Relaxed structures from a DFT study of these cases:
- a 2-atom Bi cluster on bare α-Al2O3(0001)
- a single Bi adatom on bare α-Al2O3(0001)
- a 3-atom Bi cluster on bare α-Al2O3(0001)
- a 4-atom Bi cluster on bare α-Al2O3(0001)
- a 5-atom Bi cluster on bare α-Al2O3(0001)
- a 6-atom Bi cluster on bare α-Al2O3(0001)

They can include metastable forms and reference structures, such as a clean host or a free molecule. Learned potentials proposed many of the starting structures, and made any amorphous part.

A slab (Al56Bi2O84), relaxed in r2SCAN+rVV10 with the first 35 atoms held:
142
Lattice="12.5758 0 0 -6.2879 10.891 0 0 0 25.3" pbc="T T F"
Al 0.001 0 2
Al 8.085 1.556 2
Al 3.594 3.112 2
Al -0.897 4.668 2
Al 7.187 6.224 2
Al 2.696 7.78 2
Al -1.796 9.336 2
O 11.002 0.59 2.137
O 1.299 1.069 2.137
O 3.871 1.453 2.137
O 6.511 2.146 2.137
O 9.383 2.625 2.137
O -0.621 3.009 2.137
O 2.019 3.702 2.137
O 4.892 4.181 2.137
O 7.464 4.565 2.137
O -2.472 5.258 2.137
O 0.401 5.737 2.137
O 2.972 6.121 2.137
O 5.612 6.814 2.137
O -4.091 7.293 2.137
O -1.519 7.677 2.137
O 1.121 8.369 2.137
O 3.994 8.848 2.137
O 6.565 9.233 2.137
O -3.37 9.925 2.137
O -0.498 10.404 2.137
O 2.074 10.789 2.137
Al 5.39 1.038 3.002
Al 0.899 2.593 3.002
Al 8.984 4.149 3.002
Al 4.492 5.705 3.002
Al 0.001 7.261 3.002
Al -4.49 8.817 3.002
Al 3.594 10.373 3.002
Al 2.696 0.519 3.282
Al 10.78 2.074 3.283
Al 6.289 3.63 3.282
Al 1.797 5.187 3.283
Al -2.694 6.742 3.283
Al 5.39 8.299 3.283
Al 0.9 9.854 3.283
O 4.276 0.062 4.282
O 6.788 0.562 4.278
O 9.594 0.934 4.28
O -0.212 1.621 4.278
O 2.301 2.117 4.282
O 5.101 2.49 4.281
O 7.87 3.174 4.281
O 10.385 3.673 4.282
O 0.611 4.046 4.282
O 3.379 4.729 4.282
O 5.894 5.228 4.282
O 8.696 5.601 4.282
O -1.112 6.286 4.282
O 1.402 6.785 4.282
O 4.205 7.154 4.279
O 6.973 7.841 4.282
O -3.089 8.341 4.282
O -0.288 8.713 4.282
O 2.48 9.397 4.28
O 4.995 9.896 4.279
O -4.778 10.269 4.281
Al -0.002 0.002 5.172
Al 8.085 1.553 5.174
Al 3.594 3.112 5.177
Al -0.897 4.668 5.177
Al 7.187 6.223 5.177
Al 2.698 7.781 5.175
Al -1.796 9.336 5.177
Al 5.39 1.038 5.581
Al 0.899 2.594 5.581
Al 8.983 4.148 5.58
Al 4.492 5.705 5.581
Al 0.002 7.262 5.581
Al -4.491 8.817 5.58
Al 3.594 10.373 5.595
O 8.363 0.11 6.465
O 11.186 0.483 6.464
O 1.115 0.979 6.48
O 3.882 1.66 6.479
O 6.681 2.033 6.479
O 9.198 2.532 6.477
O -0.608 3.215 6.481
O 2.192 3.588 6.479
O 4.707 4.088 6.479
O 7.476 4.772 6.479
O -2.3 5.142 6.48
O 0.215 5.644 6.479
O 2.985 6.326 6.48
O 5.785 6.699 6.479
O 8.299 7.2 6.479
O -1.507 7.884 6.479
O 1.294 8.256 6.478
O 3.808 8.744 6.465
O 6.577 9.439 6.475
O -3.199 9.811 6.48
O -0.683 10.312 6.48
Al 2.693 0.519 7.476
Al 10.777 2.065 7.472
Al 6.289 3.629 7.476
Al 1.798 5.189 7.476
Al -2.694 6.742 7.476
Al 5.383 8.302 7.468
Al 0.908 9.857 7.474
Al 12.568 0 7.749
Al 8.089 1.549 7.753
Al 3.594 3.112 7.759
Al -0.898 4.665 7.759
Al 7.185 6.226 7.758
Al 2.7 7.788 7.755
Al -1.793 9.336 7.758
O 6.968 0.447 8.626
O 9.607 1.128 8.608
O -0.403 1.519 8.631
O 2.473 2.003 8.622
O 5.113 2.696 8.622
O 7.687 3.075 8.619
O -2.018 3.554 8.622
O 0.622 4.252 8.622
O 3.193 4.636 8.623
O 6.067 5.115 8.621
O 8.706 5.808 8.621
O -1.297 6.192 8.621
O 1.579 6.675 8.62
O 4.215 7.368 8.627
O 6.782 7.751 8.62
O -2.915 8.227 8.621
O -0.272 8.921 8.621
O 2.304 9.312 8.615
O 5.154 9.786 8.601
O -4.775 10.477 8.621
O -2.198 10.859 8.622
Al 5.391 1.037 8.744
Al 0.897 2.592 8.745
Al 8.983 4.148 8.741
Al 4.491 5.707 8.745
Al 0.003 7.262 8.744
Al -4.491 8.818 8.742
Al 3.59 10.373 8.917
Bi 4.307 10.536 11.79
Bi 5.42 10.697 14.17

A slab (Al56Bi2O84), relaxed in r2SCAN+rVV10 with the first 35 atoms held:
142
Lattice="12.5758 0 0 -6.2879 10.891 0 0 0 25.3" pbc="T T F"
Al 0.001 0 2
Al 8.085 1.556 2
Al 3.594 3.112 2
Al -0.897 4.668 2
Al 7.187 6.224 2
Al 2.696 7.78 2
Al -1.796 9.336 2
O 11.002 0.59 2.137
O 1.299 1.069 2.137
O 3.871 1.453 2.137
O 6.511 2.146 2.137
O 9.383 2.625 2.137
O -0.621 3.009 2.137
O 2.019 3.702 2.137
O 4.892 4.181 2.137
O 7.464 4.565 2.137
O -2.472 5.258 2.137
O 0.401 5.737 2.137
O 2.972 6.121 2.137
O 5.612 6.814 2.137
O -4.091 7.293 2.137
O -1.519 7.677 2.137
O 1.121 8.369 2.137
O 3.994 8.848 2.137
O 6.565 9.233 2.137
O -3.37 9.925 2.137
O -0.498 10.404 2.137
O 2.074 10.789 2.137
Al 5.39 1.038 3.002
Al 0.899 2.593 3.002
Al 8.984 4.149 3.002
Al 4.492 5.705 3.002
Al 0.001 7.261 3.002
Al -4.49 8.817 3.002
Al 3.594 10.373 3.002
Al 2.698 0.525 3.282
Al 10.78 2.076 3.285
Al 6.286 3.628 3.285
Al 1.796 5.189 3.288
Al -2.689 6.736 3.281
Al 5.383 8.299 3.285
Al 0.903 9.852 3.285
O 4.26 0.048 4.298
O 6.786 0.56 4.282
O 9.599 0.934 4.284
O -0.216 1.622 4.278
O 2.301 2.114 4.281
O 5.096 2.482 4.284
O 7.868 3.179 4.285
O 10.381 3.679 4.277
O 0.612 4.04 4.274
O 3.379 4.728 4.284
O 5.889 5.221 4.279
O 8.685 5.619 4.296
O -1.117 6.289 4.276
O 1.406 6.784 4.277
O 4.207 7.157 4.281
O 6.978 7.835 4.285
O -3.091 8.351 4.277
O -0.279 8.713 4.272
O 2.494 9.402 4.275
O 5.017 9.895 4.298
O -4.782 10.268 4.287
Al 0.003 0.033 5.195
Al 8.085 1.552 5.178
Al 3.587 3.111 5.184
Al -0.891 4.672 5.173
Al 7.155 6.205 5.187
Al 2.696 7.783 5.183
Al -1.763 9.317 5.171
Al -4.489 8.816 5.48
Al 5.382 1.04 5.594
Al 0.899 2.608 5.594
Al 8.985 4.151 5.585
Al 4.476 5.703 5.594
Al 0.015 7.255 5.623
Al 3.598 10.367 5.595
O 0.219 5.616 6.442
O -1.533 7.904 6.444
O 1.318 8.274 6.446
O 8.371 0.105 6.478
O 11.193 0.469 6.485
O 1.108 0.987 6.476
O 3.87 1.653 6.49
O 6.683 2.039 6.478
O 9.199 2.533 6.476
O -0.616 3.218 6.476
O 2.195 3.594 6.485
O 4.709 4.082 6.482
O 7.484 4.799 6.491
O -2.304 5.151 6.463
O 2.979 6.329 6.482
O 5.787 6.69 6.47
O 8.321 7.288 6.55
O 3.821 8.752 6.484
O 6.649 9.397 6.538
O -0.707 10.305 6.469
O -3.282 9.753 6.577
Al 2.684 0.546 7.531
Al 10.782 2.093 7.478
Al 6.283 3.631 7.484
Al 1.776 5.216 7.496
Al -2.633 6.721 7.458
Al 5.36 8.28 7.519
Al 0.898 9.826 7.487
Al -0.006 0.029 7.808
Al 8.082 1.554 7.755
Al 3.588 3.125 7.764
Al -0.879 4.698 7.757
Al 7.174 6.224 7.798
Al 2.654 7.772 7.773
Al -1.743 9.325 7.775
Al -4.525 8.848 8.054
O 6.962 0.446 8.619
O 9.606 1.151 8.621
O -0.405 1.552 8.645
O 5.111 2.695 8.629
O 7.689 3.088 8.619
O -2.011 3.582 8.616
O 0.62 4.261 8.635
O 3.186 4.642 8.634
O 6.054 5.114 8.643
O 8.724 5.817 8.633
O -1.259 6.239 8.557
O 1.523 6.685 8.605
O 4.191 7.359 8.64
O 6.8 7.771 8.584
O -2.949 8.239 8.649
O -0.251 8.87 8.582
O 2.295 9.308 8.631
O 5.153 9.793 8.623
O -4.763 10.472 8.598
O -2.18 10.852 8.629
O 2.473 2.023 8.651
Al 5.394 1.039 8.801
Al 0.898 2.611 8.81
Al 8.99 4.152 8.785
Al 4.479 5.707 8.808
Al 3.583 10.382 8.787
Al 0.001 7.262 9.215
Bi -3.109 7.934 10.944
Bi -0.598 7.358 11.93

A slab (Al56Bi2O84), relaxed in r2SCAN+rVV10 with the first 35 atoms held:
142
Lattice="12.5758 0 0 -6.2879 10.891 0 0 0 25.3" pbc="T T F"
Al 0.001 0 2
Al 8.085 1.556 2
Al 3.594 3.112 2
Al -0.897 4.668 2
Al 7.187 6.224 2
Al 2.696 7.78 2
Al -1.796 9.336 2
O 11.002 0.59 2.137
O 1.299 1.069 2.137
O 3.871 1.453 2.137
O 6.511 2.146 2.137
O 9.383 2.625 2.137
O -0.621 3.009 2.137
O 2.019 3.702 2.137
O 4.892 4.181 2.137
O 7.464 4.565 2.137
O -2.472 5.258 2.137
O 0.401 5.737 2.137
O 2.972 6.121 2.137
O 5.612 6.814 2.137
O -4.091 7.293 2.137
O -1.519 7.677 2.137
O 1.121 8.369 2.137
O 3.994 8.848 2.137
O 6.565 9.233 2.137
O -3.37 9.925 2.137
O -0.498 10.404 2.137
O 2.074 10.789 2.137
Al 5.39 1.038 3.002
Al 0.899 2.593 3.002
Al 8.984 4.149 3.002
Al 4.492 5.705 3.002
Al 0.001 7.261 3.002
Al -4.49 8.817 3.002
Al 3.594 10.373 3.002
Al 2.7 0.513 3.28
Al 10.772 2.076 3.283
Al 6.293 3.629 3.284
Al 1.8 5.192 3.281
Al -2.694 6.744 3.284
Al 5.388 8.296 3.284
Al 0.898 9.857 3.287
O 4.272 0.066 4.275
O 6.795 0.561 4.276
O 9.597 0.933 4.28
O -0.208 1.611 4.285
O 2.299 2.128 4.277
O 5.11 2.489 4.272
O 7.884 3.179 4.275
O 10.406 3.671 4.296
O 0.607 4.044 4.286
O 3.362 4.716 4.297
O 5.888 5.228 4.282
O 8.7 5.601 4.283
O -1.114 6.29 4.277
O 1.402 6.782 4.28
O 4.197 7.15 4.284
O 6.97 7.847 4.284
O -3.093 8.347 4.277
O -0.286 8.707 4.274
O 2.481 9.395 4.283
O 4.99 9.888 4.278
O -4.79 10.287 4.296
Al 8.085 1.56 5.183
Al 3.626 3.094 5.172
Al -0.896 4.7 5.195
Al 7.187 6.221 5.179
Al 2.688 7.778 5.184
Al -1.789 9.339 5.173
Al 6.255 10.872 5.187
Al 0.901 2.593 5.48
Al 5.404 1.031 5.622
Al 8.988 4.144 5.594
Al 4.484 5.708 5.592
Al 0.001 7.275 5.592
Al -4.489 8.819 5.584
Al 3.577 10.37 5.592
O 3.857 1.681 6.444
O 6.708 2.05 6.445
O -0.679 10.284 6.442
O 8.369 0.106 6.481
O 11.176 0.467 6.469
O 9.21 2.529 6.484
O -0.539 3.174 6.535
O 4.683 4.082 6.468
O 7.473 4.773 6.478
O -2.281 5.136 6.484
O 0.209 5.654 6.475
O 2.972 6.321 6.49
O 5.785 6.706 6.477
O 8.3 7.201 6.475
O -1.514 7.886 6.476
O 1.297 8.261 6.485
O 3.81 8.75 6.482
O 6.586 9.467 6.49
O -3.202 9.818 6.464
O 1.136 1.069 6.553
O 2.11 3.531 6.574
Al 2.757 0.498 7.46
Al 10.749 2.057 7.518
Al 6.288 3.603 7.486
Al 1.786 5.212 7.529
Al -2.691 6.761 7.478
Al 5.385 8.299 7.484
Al 0.878 9.883 7.495
Al 12.564 0 7.799
Al 8.044 1.549 7.772
Al 3.647 3.102 7.773
Al -0.903 4.696 7.807
Al 7.185 6.222 7.754
Al 2.69 7.792 7.764
Al -1.777 9.366 7.757
Al 0.867 2.621 8.054
O 4.132 0.016 8.558
O 6.914 0.462 8.604
O 9.58 1.136 8.639
O -0.388 1.548 8.584
O 5.14 2.647 8.581
O 7.685 3.085 8.63
O -2.033 3.57 8.622
O 0.628 4.246 8.596
O 3.211 4.628 8.628
O 6.065 5.114 8.618
O 8.708 5.819 8.62
O -1.303 6.218 8.644
O 1.576 6.689 8.65
O 4.213 7.363 8.628
O 6.791 7.757 8.618
O -2.908 8.248 8.616
O -0.278 8.928 8.634
O 2.288 9.309 8.633
O 5.156 9.782 8.642
O -4.75 10.485 8.632
O 2.443 2.018 8.65
Al 8.973 4.158 8.785
Al 4.496 5.707 8.799
Al 0.001 7.278 8.806
Al -4.483 8.82 8.783
Al 3.58 10.374 8.806
Al 5.391 1.039 9.212
Bi 2.291 1.738 10.951
Bi 4.796 1.141 11.929

A slab (Al56Bi2O84), relaxed in r2SCAN+rVV10 with the first 35 atoms held:
142
Lattice="12.5758 0 0 -6.2879 10.891 0 0 0 25.3" pbc="T T F"
Al 0.001 0 2
Al 8.085 1.556 2
Al 3.594 3.112 2
Al -0.897 4.668 2
Al 7.187 6.224 2
Al 2.696 7.78 2
Al -1.796 9.336 2
O 11.002 0.59 2.137
O 1.299 1.069 2.137
O 3.871 1.453 2.137
O 6.511 2.146 2.137
O 9.383 2.625 2.137
O -0.621 3.009 2.137
O 2.019 3.702 2.137
O 4.892 4.181 2.137
O 7.464 4.565 2.137
O -2.472 5.258 2.137
O 0.401 5.737 2.137
O 2.972 6.121 2.137
O 5.612 6.814 2.137
O -4.091 7.293 2.137
O -1.519 7.677 2.137
O 1.121 8.369 2.137
O 3.994 8.848 2.137
O 6.565 9.233 2.137
O -3.37 9.925 2.137
O -0.498 10.404 2.137
O 2.074 10.789 2.137
Al 5.39 1.038 3.002
Al 0.899 2.593 3.002
Al 8.984 4.149 3.002
Al 4.492 5.705 3.002
Al 0.001 7.261 3.002
Al -4.49 8.817 3.002
Al 3.594 10.373 3.002
Al 2.696 0.521 3.283
Al 10.783 2.076 3.282
Al 6.288 3.631 3.282
Al 1.797 5.185 3.284
Al -2.693 6.742 3.282
Al 5.391 8.298 3.284
Al 0.898 9.853 3.283
O 4.279 0.06 4.281
O 6.793 0.559 4.282
O 9.595 0.934 4.286
O -0.216 1.616 4.28
O 2.3 2.112 4.28
O 5.104 2.489 4.28
O 7.869 3.174 4.28
O 10.38 3.673 4.278
O 0.61 4.044 4.279
O 3.385 4.734 4.273
O 5.896 5.231 4.281
O 8.694 5.602 4.282
O -1.116 6.284 4.281
O 1.402 6.785 4.28
O 4.205 7.162 4.284
O 6.972 7.843 4.282
O -3.089 8.34 4.282
O -0.288 8.711 4.282
O 2.482 9.398 4.283
O 4.995 9.9 4.287
O -4.776 10.267 4.28
Al 0.01 0.005 5.169
Al 8.081 1.557 5.172
Al 3.591 3.115 5.171
Al -0.898 4.664 5.174
Al 7.187 6.227 5.177
Al 2.694 7.777 5.176
Al -1.798 9.334 5.178
Al 5.387 1.037 5.582
Al 0.907 2.597 5.614
Al 8.981 4.154 5.576
Al 4.494 5.704 5.582
Al -0.001 7.255 5.582
Al -4.489 8.817 5.586
Al 3.596 10.375 5.578
O 2.219 3.601 6.442
O 8.38 0.099 6.486
O 11.182 0.489 6.494
O 1.1 0.965 6.48
O 3.885 1.657 6.472
O 6.686 2.029 6.476
O 9.195 2.534 6.473
O -0.627 3.208 6.461
O 4.716 4.09 6.476
O 7.477 4.771 6.482
O -2.305 5.134 6.486
O 0.213 5.635 6.468
O 2.986 6.329 6.477
O 5.787 6.703 6.479
O 8.3 7.198 6.48
O -1.509 7.88 6.479
O 1.293 8.251 6.475
O 3.809 8.768 6.491
O 6.576 9.441 6.478
O -3.2 9.813 6.484
O -0.682 10.309 6.479
Al 10.781 2.092 7.431
Al 2.688 0.538 7.487
Al 6.283 3.632 7.477
Al 1.792 5.158 7.47
Al -2.688 6.734 7.477
Al 5.396 8.299 7.473
Al 0.889 9.844 7.475
Al 0.025 0.014 7.745
Al 3.579 3.108 7.748
Al 8.08 1.556 7.75
Al -0.875 4.641 7.759
Al 7.188 6.226 7.759
Al 2.688 7.761 7.756
Al -1.802 9.335 7.758
O 6.967 0.446 8.623
O 9.624 1.133 8.596
O 2.453 2.012 8.585
O 5.111 2.696 8.615
O 7.691 3.077 8.621
O -2.015 3.537 8.624
O 0.64 4.209 8.575
O 3.196 4.633 8.623
O 6.069 5.117 8.625
O 8.707 5.811 8.625
O -1.294 6.17 8.622
O 1.571 6.654 8.619
O 4.217 7.367 8.621
O 6.788 7.753 8.624
O -2.913 8.221 8.626
O -0.282 8.909 8.62
O 2.278 9.284 8.625
O 5.177 9.804 8.617
O -4.768 10.474 8.635
O -2.198 10.859 8.627
O -0.361 1.543 8.716
Al 8.987 4.153 8.728
Al 3.577 10.347 8.698
Al 5.388 1.038 8.757
Al 4.492 5.704 8.756
Al -0.003 7.248 8.76
Al -4.485 8.815 8.767
Al 0.985 2.648 9.21
Bi 11.498 1.203 10.955
Bi 0.934 2.693 12.019

A slab (Al56Bi2O84), relaxed in PBEsol with the first 35 atoms held:
142
Lattice="12.5758 0 0 -6.2879 10.891 0 0 0 25.3" pbc="T T F"
Al 0.001 0 2
Al 8.085 1.556 2
Al 3.594 3.112 2
Al -0.897 4.668 2
Al 7.187 6.224 2
Al 2.696 7.78 2
Al -1.796 9.336 2
O 11.002 0.59 2.137
O 1.299 1.069 2.137
O 3.871 1.453 2.137
O 6.511 2.146 2.137
O 9.383 2.625 2.137
O -0.621 3.009 2.137
O 2.019 3.702 2.137
O 4.892 4.181 2.137
O 7.464 4.565 2.137
O -2.472 5.258 2.137
O 0.401 5.737 2.137
O 2.972 6.121 2.137
O 5.612 6.814 2.137
O -4.091 7.293 2.137
O -1.519 7.677 2.137
O 1.121 8.369 2.137
O 3.994 8.848 2.137
O 6.565 9.233 2.137
O -3.37 9.925 2.137
O -0.498 10.404 2.137
O 2.074 10.789 2.137
Al 5.39 1.038 3.002
Al 0.899 2.593 3.002
Al 8.984 4.149 3.002
Al 4.492 5.705 3.002
Al 0.001 7.261 3.002
Al -4.49 8.817 3.002
Al 3.594 10.373 3.002
Al 2.698 0.524 3.293
Al 10.78 2.076 3.296
Al 6.286 3.628 3.296
Al 1.796 5.189 3.299
Al -2.689 6.737 3.292
Al 5.383 8.3 3.296
Al 0.903 9.852 3.297
O 4.259 0.05 4.308
O 6.786 0.558 4.292
O 9.6 0.935 4.293
O -0.217 1.623 4.287
O 2.3 2.112 4.29
O 5.098 2.483 4.293
O 7.867 3.18 4.294
O 10.381 3.677 4.286
O 0.615 4.039 4.282
O 3.377 4.729 4.293
O 5.888 5.219 4.29
O 8.687 5.619 4.305
O -1.119 6.29 4.285
O 1.406 6.782 4.286
O 4.209 7.157 4.291
O 6.975 7.836 4.293
O -3.092 8.349 4.285
O -0.277 8.713 4.282
O 2.493 9.404 4.284
O 5.016 9.893 4.306
O -4.78 10.269 4.296
Al 0.003 0.03 5.208
Al 8.085 1.552 5.192
Al 3.587 3.111 5.197
Al -0.889 4.671 5.184
Al 7.158 6.208 5.2
Al 2.695 7.785 5.196
Al -1.765 9.317 5.185
Al -4.49 8.816 5.497
Al 5.383 1.039 5.607
Al 0.9 2.607 5.606
Al 8.985 4.15 5.596
Al 4.476 5.704 5.606
Al 0.015 7.255 5.638
Al 3.597 10.368 5.607
O 8.372 0.104 6.498
O 11.191 0.469 6.504
O 1.109 0.987 6.497
O 3.871 1.652 6.509
O 6.681 2.038 6.496
O 9.199 2.535 6.495
O -0.614 3.217 6.495
O 2.193 3.593 6.505
O 4.709 4.085 6.501
O 7.488 4.796 6.516
O -2.308 5.149 6.484
O 0.219 5.614 6.458
O 2.98 6.328 6.504
O 5.786 6.69 6.491
O -1.533 7.905 6.459
O 1.319 8.275 6.463
O 3.82 8.755 6.505
O -0.704 10.306 6.49
O 8.32 7.282 6.564
O 6.645 9.398 6.553
O -3.28 9.754 6.595
Al 10.783 2.093 7.504
Al 6.282 3.631 7.511
Al 1.774 5.217 7.523
Al -2.632 6.726 7.476
Al 5.36 8.282 7.543
Al 0.897 9.824 7.513
Al 2.686 0.544 7.555
Al -0.004 0.028 7.832
Al 8.081 1.554 7.781
Al 3.587 3.125 7.79
Al -0.878 4.7 7.781
Al 7.174 6.227 7.823
Al 2.651 7.772 7.8
Al -1.742 9.323 7.802
Al -4.524 8.85 8.09
O -2.001 3.576 8.647
O -1.263 6.241 8.584
O 1.524 6.683 8.64
O 6.795 7.772 8.62
O -0.249 8.875 8.62
O -4.762 10.477 8.635
O 6.969 0.44 8.652
O 9.607 1.162 8.653
O -0.414 1.546 8.678
O 2.482 2.016 8.685
O 5.111 2.706 8.662
O 7.678 3.084 8.652
O 0.62 4.271 8.671
O 3.175 4.639 8.668
O 6.062 5.11 8.676
O 8.727 5.832 8.677
O 4.191 7.37 8.674
O -2.946 8.232 8.677
O 2.286 9.306 8.667
O 5.162 9.788 8.657
O -2.189 10.847 8.662
Al 5.393 1.04 8.793
Al 0.899 2.61 8.797
Al 8.991 4.152 8.757
Al 4.478 5.708 8.796
Al 3.584 10.383 8.772
Al -0.003 7.262 9.261
Bi -3.116 7.779 10.956
Bi -0.612 7.303 11.976

A slab (Al56Bi2O84), relaxed in rev-vdW-DF2 with the first 35 atoms held:
142
Lattice="12.5758 0 0 -6.2879 10.891 0 0 0 25.3" pbc="T T F"
Al 0.001 0 2
Al 8.085 1.556 2
Al 3.594 3.112 2
Al -0.897 4.668 2
Al 7.187 6.224 2
Al 2.696 7.78 2
Al -1.796 9.336 2
O 11.002 0.59 2.137
O 1.299 1.069 2.137
O 3.871 1.453 2.137
O 6.511 2.146 2.137
O 9.383 2.625 2.137
O -0.621 3.009 2.137
O 2.019 3.702 2.137
O 4.892 4.181 2.137
O 7.464 4.565 2.137
O -2.472 5.258 2.137
O 0.401 5.737 2.137
O 2.972 6.121 2.137
O 5.612 6.814 2.137
O -4.091 7.293 2.137
O -1.519 7.677 2.137
O 1.121 8.369 2.137
O 3.994 8.848 2.137
O 6.565 9.233 2.137
O -3.37 9.925 2.137
O -0.498 10.404 2.137
O 2.074 10.789 2.137
Al 5.39 1.038 3.002
Al 0.899 2.593 3.002
Al 8.984 4.149 3.002
Al 4.492 5.705 3.002
Al 0.001 7.261 3.002
Al -4.49 8.817 3.002
Al 3.594 10.373 3.002
Al 2.698 0.525 3.302
Al 10.78 2.077 3.305
Al 6.287 3.628 3.304
Al 1.796 5.189 3.307
Al -2.689 6.736 3.3
Al 5.383 8.3 3.304
Al 0.903 9.852 3.304
O 4.258 0.049 4.318
O 6.786 0.558 4.301
O 9.6 0.935 4.303
O -0.218 1.624 4.296
O 2.301 2.112 4.3
O 5.098 2.484 4.303
O 7.866 3.18 4.304
O 10.381 3.676 4.296
O 0.614 4.042 4.293
O 3.377 4.729 4.302
O 5.889 5.218 4.298
O 8.687 5.621 4.316
O -1.119 6.29 4.294
O 1.406 6.782 4.296
O 4.209 7.158 4.299
O 6.975 7.835 4.304
O -3.09 8.348 4.297
O -0.277 8.714 4.291
O 2.492 9.403 4.294
O 5.017 9.892 4.317
O -4.78 10.27 4.306
Al 0.003 0.032 5.219
Al 8.085 1.552 5.202
Al 3.587 3.111 5.207
Al -0.892 4.672 5.197
Al 7.156 6.206 5.212
Al 2.696 7.783 5.207
Al -1.763 9.317 5.197
Al -4.489 8.816 5.513
Al 5.382 1.04 5.626
Al 0.899 2.609 5.626
Al 8.985 4.15 5.618
Al 4.476 5.703 5.625
Al 3.597 10.367 5.628
Al 0.015 7.255 5.652
O 8.367 0.103 6.516
O 11.193 0.473 6.523
O 1.11 0.986 6.513
O 3.867 1.652 6.527
O 6.683 2.042 6.515
O 9.201 2.531 6.513
O -0.619 3.217 6.514
O 2.195 3.598 6.523
O 4.712 4.081 6.519
O 7.481 4.796 6.53
O -2.304 5.153 6.5
O 0.221 5.615 6.48
O 2.977 6.328 6.519
O 5.787 6.693 6.507
O -1.533 7.903 6.482
O 1.317 8.276 6.483
O 3.822 8.75 6.521
O -0.703 10.304 6.507
O 8.324 7.284 6.588
O 6.643 9.396 6.574
O -3.28 9.758 6.615
Al 10.782 2.094 7.52
Al 6.283 3.631 7.527
Al 1.778 5.216 7.539
Al -2.632 6.721 7.503
Al 0.897 9.826 7.531
Al 2.685 0.547 7.572
Al 5.358 8.28 7.56
Al 8.082 1.553 7.8
Al 3.588 3.126 7.809
Al -0.879 4.699 7.804
Al 7.174 6.222 7.844
Al 2.655 7.772 7.819
Al -1.741 9.325 7.823
Al -0.007 0.031 7.852
Al -4.524 8.848 8.123
O -1.26 6.239 8.617
O 6.795 7.768 8.646
O -0.249 8.873 8.646
O 6.967 0.444 8.683
O 9.605 1.156 8.683
O -0.41 1.55 8.708
O 2.479 2.021 8.714
O 5.111 2.7 8.69
O 7.684 3.085 8.682
O -2.006 3.579 8.679
O 0.62 4.266 8.699
O 3.182 4.639 8.697
O 6.059 5.111 8.706
O 8.724 5.821 8.699
O 1.528 6.682 8.663
O 4.191 7.364 8.703
O -2.947 8.238 8.711
O 2.291 9.306 8.694
O 5.157 9.791 8.685
O -4.764 10.478 8.66
O -2.184 10.85 8.692
Al 5.394 1.04 8.885
Al 0.899 2.61 8.893
Al 8.99 4.151 8.869
Al 4.479 5.707 8.892
Al 3.583 10.382 8.872
Al 0.004 7.261 9.289
Bi -3.113 7.906 11.035
Bi -0.59 7.333 12.024
